Relaxed surfaces of Ba4As2O (I4/mmm)

Miller indices refer to the conventional cell with roughly a = 5.1 Å, c = 17.3 Å. A slab's termination, or an adsorbate's site, needn't be the most stable one. Unless it was free, the lattice is the bulk crystal's, which may come from another functional.

A (110) slab (8 As, 16 Ba and 4 O atoms), relaxed in r2SCAN+rVV10 with the first 12 atoms held:
28
Lattice="7.2625 0 0 -3.6313 8.6161 0 0 0 30.325" pbc="T T F"
O 3.631 0 13.347
As 0 2.342 13.347
Ba 3.631 3.017 13.347
Ba 0 5.6 13.347
As 3.631 6.274 13.347
Ba 1.816 0 15.163
Ba 5.447 0 15.163
O 0 0 16.978
As 3.631 2.342 16.978
Ba 0 3.017 16.978
Ba 3.631 5.6 16.978
As 0 6.274 16.978
Ba 2.205 0 8.177
O 0.253 0 9.584
As 3.424 2.42 9.948
As -0.207 6.196 9.948
Ba -0.017 2.956 9.985
Ba 3.614 5.66 9.985
Ba 5.304 0 11.193
Ba 1.668 0 11.733
Ba 5.299 0 18.592
Ba 1.673 0 19.132
Ba 3.614 2.956 20.34
Ba -0.017 5.66 20.34
As -0.207 2.42 20.377
As 3.424 6.196 20.377
O 3.884 0 20.741
Ba 5.837 0 22.148

A (110) slab (8 As, 16 Ba and 4 O atoms), relaxed in r2SCAN+rVV10 with the first 14 atoms held:
28
Lattice="7.2625 0 0 -3.6313 8.6161 0 0 0 28.5094" pbc="T T F"
Ba 1.816 0 11.531
Ba 5.447 0 11.531
O 3.631 0 13.347
As 0 2.342 13.347
Ba 3.631 3.017 13.347
Ba 0 5.6 13.347
As 3.631 6.274 13.347
Ba 1.816 0 15.163
Ba 5.447 0 15.163
O 0 0 16.978
As 3.631 2.342 16.978
Ba 0 3.017 16.978
Ba 3.631 5.6 16.978
As 0 6.274 16.978
Ba 1.884 0 7.872
Ba 5.379 0 7.872
O 0 0 9.373
As 3.631 2.239 9.672
As 0 6.377 9.672
Ba 0 3.133 9.978
Ba 3.631 5.483 9.978
Ba 1.686 0 19.02
Ba 5.576 0 19.02
As 0 2.657 20.191
As 3.631 5.96 20.191
O 3.631 0 20.455
Ba 3.631 2.698 20.6
Ba 0 5.918 20.6

A (101) slab (6 As, 12 Ba and 3 O atoms), relaxed in r2SCAN+rVV10 with the first 7 atoms held:
21
Lattice="5.1354 0 0 -2.5677 8.9906 0 0 0 29.7029" pbc="T T F"
Ba 0 7.524 12.821
O 2.568 7.524 12.821
Ba 0 1.424 13.683
As 0 4.546 14.613
Ba 2.568 6.791 15.282
As 2.568 0.044 15.951
Ba 2.568 3.166 16.881
Ba 0 8.785 7.932
O 0 0.467 8.081
Ba 0 2.698 9.231
As 0 5.952 9.893
Ba 2.568 7.945 10.23
As 2.568 1.465 10.993
Ba 2.568 4.633 12.039
Ba 0 5.95 17.771
O 2.568 6.148 17.934
Ba 2.568 8.94 18.374
As 0 3.12 19.549
As 0 7.855 20.419
Ba 2.568 5.796 20.482
Ba 2.568 1.79 21.165

A (103) slab (16 As, 32 Ba and 8 O atoms), relaxed in r2SCAN+rVV10 with the first 22 atoms held:
56
Lattice="10.2707 0 0 -2.5677 11.5574 0 0 0 31.1137" pbc="T T F"
As 2.568 0.035 13.289
As 7.703 0.035 13.289
Ba 0 8.135 13.643
O 2.568 8.135 13.643
Ba 5.135 8.135 13.643
O 7.703 8.135 13.643
As 0 4.677 13.996
As 5.135 4.677 13.996
Ba 2.568 2.463 15.461
Ba 7.703 2.463 15.461
Ba 2.568 6.423 15.557
Ba 7.703 6.423 15.557
Ba 2.568 10.384 15.653
Ba 7.703 10.384 15.653
As 0 8.169 17.118
As 5.135 8.169 17.118
Ba 0 4.712 17.471
O 2.568 4.712 17.471
Ba 5.135 4.712 17.471
O 7.703 4.712 17.471
As 0 1.255 17.824
As 5.135 1.255 17.824
Ba 0.058 1.823 8.061
Ba 5.152 4.946 8.627
Ba 0.034 5.603 8.556
As 7.944 3.446 9.393
As 2.386 3.422 9.45
Ba 7.493 0.13 9.716
O -0.017 0.316 9.868
Ba 0.173 11.526 9.863
O 5.146 0.182 10.262
As 5.17 7.614 10.329
As -0.026 7.976 10.378
Ba 2.664 9.46 11.438
Ba 7.62 9.635 11.375
Ba 7.703 5.749 11.844
Ba 2.59 5.675 11.871
Ba -0.005 2.02 11.963
Ba 5.113 1.937 12.074
Ba 5.158 10.91 19.04
Ba 7.681 7.172 19.243
Ba 0.005 10.827 19.151
Ba 2.568 7.098 19.27
Ba 2.65 3.211 19.739
Ba 7.607 3.386 19.676
As 0.026 4.871 20.736
As 5.101 5.233 20.784
O 7.692 1.107 20.851
O 2.584 0.973 21.246
Ba -0.173 1.321 21.251
Ba 5.346 1.159 21.397
As 2.327 9.401 21.72
As 7.885 9.425 21.663
Ba 5.119 7.901 22.486
Ba -0.034 7.243 22.558
Ba -0.058 11.024 23.053
